Relaxed structures: Fm-3m Al(100) on P212121 Ag2SiO3(001)

12 cells of Al(100) on 3 of Ag2SiO3(001), with [011] along [110]; the film is strained by +4.7% and −3.9% in the plane and +0.1% along its normal. The learned potential PET-MAD placed the film on the substrate, for up to three pairs of terminations. DFT then relaxed up to 6 Å on each side of the interface, with the rest of the substrate held and the rest of the film rigid, and the same atoms of each slab alone.

The interface (Ag60Al72O90Si30), relaxed in r2SCAN+rVV10:
252
Lattice="4.551 6.9975 0 -9.102 6.9975 0 0 0 50.4" pbc="T T F"
Ag -2.323 3.841 7.283
Ag 2.228 3.841 7.283
O -3.694 5.483 7.268
O 0.857 5.483 7.268
Ag -2.322 10.839 7.283
O -3.694 12.48 7.268
Ag 0.026 2.423 8.739
Si -4.275 5.887 8.679
Si 0.276 5.887 8.679
Ag -4.525 9.421 8.739
Ag 0.026 9.421 8.739
Si -4.275 12.885 8.679
O -4.995 7.309 8.891
O -0.444 7.309 8.891
O 4.107 7.309 8.891
O -5.392 4.683 9.072
O -0.841 4.683 9.072
O -5.392 11.68 9.072
O -2.685 3.052 9.947
O 1.866 3.052 9.947
O -3.143 5.716 9.927
O 1.408 5.716 9.927
O -2.685 10.05 9.947
O -3.143 12.713 9.927
Si -2.054 4.51 10.184
Si 2.497 4.51 10.184
Si -2.054 11.508 10.184
Ag -6.361 7.864 10.563
Ag -1.81 7.864 10.563
Ag 2.741 7.864 10.563
Ag 0.061 2.832 11.746
O -5.914 4.656 11.65
O -1.363 4.656 11.65
Ag -4.49 9.829 11.746
Ag 0.061 9.829 11.746
O -5.914 11.653 11.65
Ag -4.591 6.362 12.212
Ag -0.04 6.362 12.212
Ag -4.591 13.36 12.212
O -7.722 8.077 12.38
O -3.171 8.077 12.38
O 1.38 8.077 12.38
Ag -2.722 4.428 13.322
Ag 1.829 4.428 13.322
Ag -2.722 11.425 13.322
Si -7.058 7.981 13.862
Si -2.507 7.981 13.862
Si 2.044 7.981 13.862
O -1.375 2.179 13.98
O -5.926 9.176 13.98
O -1.375 9.176 13.98
O -6.412 6.538 14.13
O -1.861 6.538 14.13
O 2.69 6.538 14.13
O -4.137 3.958 14.853
O 0.414 3.958 14.853
O -4.137 10.956 14.853
O -8.202 8.318 15.004
O -3.651 8.318 15.004
O 0.9 8.318 15.004
Si -0.231 2.515 15.122
Si -4.782 9.513 15.122
Si -0.231 9.513 15.122
Ag -4.997 6.069 15.661
Ag -0.446 6.069 15.661
Ag -4.997 13.066 15.661
O -0.928 2.427 16.591
O -5.479 9.425 16.591
O -0.928 9.425 16.591
Ag -2.374 4.162 16.694
Ag 2.177 4.162 16.694
Ag -2.374 11.16 16.694
Ag -6.728 7.661 17.266
Ag -2.177 7.661 17.266
Ag 2.374 7.661 17.266
O -3.623 5.926 17.369
O 0.928 5.926 17.369
O -3.623 12.924 17.369
Ag 0.446 2.57 18.299
Ag -4.105 9.567 18.299
Ag 0.446 9.567 18.299
Si -4.32 6.014 18.838
Si 0.231 6.014 18.838
Si -4.32 13.012 18.838
O -5.451 4.819 18.956
O -0.9 4.819 18.956
O -5.451 11.816 18.956
O -0.414 0.459 19.107
O -4.965 7.457 19.107
O -0.414 7.457 19.107
O -2.69 3.039 19.829
O 1.861 3.039 19.829
O -2.69 10.037 19.829
O -3.176 5.678 19.98
O 1.375 5.678 19.98
O -3.176 12.675 19.98
Si -2.044 4.482 20.098
Si 2.507 4.482 20.098
Si -2.044 11.48 20.098
Ag -6.38 7.926 20.637
Ag -1.829 7.926 20.637
Ag 2.722 7.926 20.637
O -5.899 4.57 21.567
O -1.348 4.57 21.567
O -5.899 11.568 21.567
Ag 0.098 2.836 21.67
Ag -4.453 9.833 21.67
Ag 0.098 9.833 21.67
Ag -4.649 6.334 22.242
Ag -0.098 6.334 22.242
Ag -4.649 13.332 22.242
O -7.754 8.069 22.345
O -3.203 8.069 22.345
O 1.348 8.069 22.345
Ag -2.722 4.428 23.275
Ag 1.829 4.428 23.275
Ag -2.722 11.425 23.275
Si -7.058 7.981 23.814
Si -2.507 7.981 23.814
Si 2.044 7.981 23.814
O -1.375 2.179 23.933
O -5.926 9.176 23.933
O -1.375 9.176 23.933
O -6.412 6.538 24.083
O -1.861 6.538 24.083
O 2.69 6.538 24.083
O -4.137 3.958 24.806
O 0.414 3.958 24.806
O -4.137 10.956 24.806
O -8.202 8.318 24.956
O -3.651 8.318 24.956
O 0.9 8.318 24.956
Si -0.231 2.515 25.074
Si -4.782 9.513 25.074
Si -0.231 9.513 25.074
Ag -4.997 6.069 25.614
Ag -0.446 6.069 25.614
Ag -4.997 13.066 25.614
O -0.918 2.423 26.548
O -5.487 9.447 26.549
Ag -2.348 4.137 26.603
O -0.893 9.461 26.555
Ag 2.164 4.177 26.707
Ag -2.38 11.115 26.661
O -3.53 5.916 27.224
Ag -2.141 7.706 27.199
Ag 2.454 7.654 27.177
O 0.923 6.007 27.272
Ag -6.705 7.618 27.299
O -3.697 12.778 27.38
Ag 0.433 2.536 28.312
Ag -4.112 9.489 28.311
Ag 0.602 9.483 28.29
Si -4.153 5.958 28.719
Si 0.299 6.222 28.762
O -5.113 4.622 28.901
Si -4.078 12.966 28.943
O -0.535 7.557 29.027
O -4.942 7.309 29.058
O -0.581 4.897 29.159
O 0.005 0.446 29.341
O -5.193 11.875 29.511
O -2.333 3.015 29.707
O 1.635 6.186 29.717
O -2.418 9.886 29.686
O 1.808 3.415 29.751
O -2.963 5.689 29.817
O -2.757 12.546 29.863
Si -1.877 4.502 30.047
Si -1.722 11.295 29.994
Si 2.412 4.823 30.163
Ag -1.326 7.948 31.119
Ag 2.519 8.364 31.224
Ag -5.086 7.366 31.316
Ag -3.908 9.829 31.425
Ag -7.235 9.048 31.477
O -1.034 11.213 31.526
Ag -8.717 6.787 31.604
O -1.524 4.599 31.685
O 2.291 5.005 31.83
Al -4.72 5.281 32.861
Al -0.962 5.909 32.906
Al -1.63 9.989 32.896
Al -2.326 3.477 32.983
Al 2.82 6.4 32.998
Al 0.593 8.188 33.025
Al -3.141 7.614 33.099
Al -0.124 1.8 33.228
Al 1.447 4.029 33.172
Al -6.86 7.051 33.319
Al -3.909 11.731 33.272
Al -5.401 9.358 33.377
Al 0.248 10.251 34.921
Al -2.778 5.554 34.971
Al 0.998 6.13 34.987
Al -0.539 3.838 35.061
Al -1.236 7.905 35.103
Al 2.496 8.468 35.116
Al -3.424 9.657 35.15
Al -1.931 11.978 35.075
Al -4.972 7.309 35.194
Al -7.353 9.072 35.237
Al -5.817 11.427 35.16
Al -4.334 13.759 35.165
Al -2.411 3.526 37.037
Al -0.885 5.851 37.034
Al -0.151 1.792 37.115
Al 1.379 4.118 37.089
Al -4.633 5.271 37.071
Al 2.878 6.428 37.079
Al -6.933 7.005 37.09
Al -3.111 7.598 37.11
Al 0.64 8.189 37.092
Al -5.403 9.379 37.092
Al -1.567 9.965 37.063
Al -3.876 11.691 37.08
Al -0.487 3.816 39.054
Al -2.762 5.565 39.054
Al 1.03 6.149 39.054
Al -5.038 7.315 39.054
Al -1.245 7.898 39.054
Al 2.547 8.481 39.054
Al -7.313 9.064 39.054
Al -3.521 9.647 39.054
Al 0.272 10.23 39.054
Al -5.796 11.397 39.054
Al -2.004 11.98 39.054
Al -4.279 13.729 39.054
Al -0.105 1.775 41.062
Al -2.38 3.525 41.062
Al 1.412 4.108 41.062
Al -4.656 5.274 41.062
Al -0.863 5.857 41.062
Al 2.929 6.44 41.062
Al -6.931 7.023 41.062
Al -3.139 7.606 41.062
Al 0.654 8.19 41.062
Al -5.414 9.356 41.062
Al -1.622 9.939 41.062
Al -3.897 11.688 41.062
Al -0.484 3.817 43.098
Al -2.759 5.567 43.098
Al 1.033 6.15 43.098
Al -5.035 7.316 43.098
Al -1.242 7.899 43.098
Al 2.55 8.482 43.098
Al -7.31 9.066 43.098
Al -3.518 9.649 43.098
Al 0.275 10.232 43.098
Al -5.793 11.398 43.098
Al -2.001 11.981 43.098
Al -4.276 13.73 43.098

The strained slab of Fm-3m Al(100) alone (Al72), relaxed in r2SCAN+rVV10:
72
Lattice="4.551 6.9975 0 -9.102 6.9975 0 0 0 24" pbc="T T F"
Al -0.104 1.785 6.948
Al -2.379 3.534 6.948
Al 1.413 4.117 6.948
Al -4.655 5.284 6.948
Al -0.862 5.867 6.948
Al 2.93 6.45 6.948
Al -6.93 7.033 6.948
Al -3.138 7.616 6.948
Al 0.655 8.199 6.948
Al -5.413 9.366 6.948
Al -1.621 9.949 6.948
Al -3.896 11.698 6.948
Al -0.484 3.826 8.983
Al -2.76 5.576 8.983
Al 1.033 6.159 8.983
Al -5.035 7.325 8.983
Al -1.243 7.908 8.983
Al 2.55 8.491 8.983
Al -7.311 9.074 8.983
Al -3.518 9.658 8.983
Al 0.274 10.241 8.983
Al -5.794 11.407 8.983
Al -2.001 11.99 8.983
Al -4.277 13.739 8.983
Al -0.106 1.783 10.99
Al -2.381 3.532 10.99
Al 1.411 4.115 10.99
Al -4.657 5.282 10.99
Al -0.865 5.865 10.99
Al 2.928 6.448 10.99
Al -6.933 7.031 10.99
Al -3.14 7.614 10.99
Al 0.652 8.197 10.99
Al -5.415 9.364 10.99
Al -1.623 9.947 10.99
Al -3.898 11.696 10.99
Al -0.486 3.824 13.008
Al -2.761 5.574 13.008
Al 1.031 6.157 13.008
Al -5.037 7.323 13.008
Al -1.244 7.906 13.008
Al 2.548 8.489 13.008
Al -7.312 9.072 13.008
Al -3.52 9.655 13.008
Al 0.273 10.239 13.008
Al -5.795 11.405 13.008
Al -2.003 11.988 13.008
Al -4.278 13.737 13.008
Al -0.104 1.783 15.016
Al -2.379 3.533 15.016
Al 1.413 4.116 15.016
Al -4.655 5.282 15.016
Al -0.862 5.865 15.016
Al 2.93 6.448 15.016
Al -6.93 7.032 15.016
Al -3.138 7.615 15.016
Al 0.655 8.198 15.016
Al -5.413 9.364 15.016
Al -1.621 9.947 15.016
Al -3.896 11.697 15.016
Al -0.483 3.826 17.052
Al -2.758 5.575 17.052
Al 1.034 6.158 17.052
Al -5.034 7.324 17.052
Al -1.241 7.907 17.052
Al 2.551 8.491 17.052
Al -7.309 9.074 17.052
Al -3.517 9.657 17.052
Al 0.276 10.24 17.052
Al -5.792 11.406 17.052
Al -2 11.989 17.052
Al -4.275 13.739 17.052
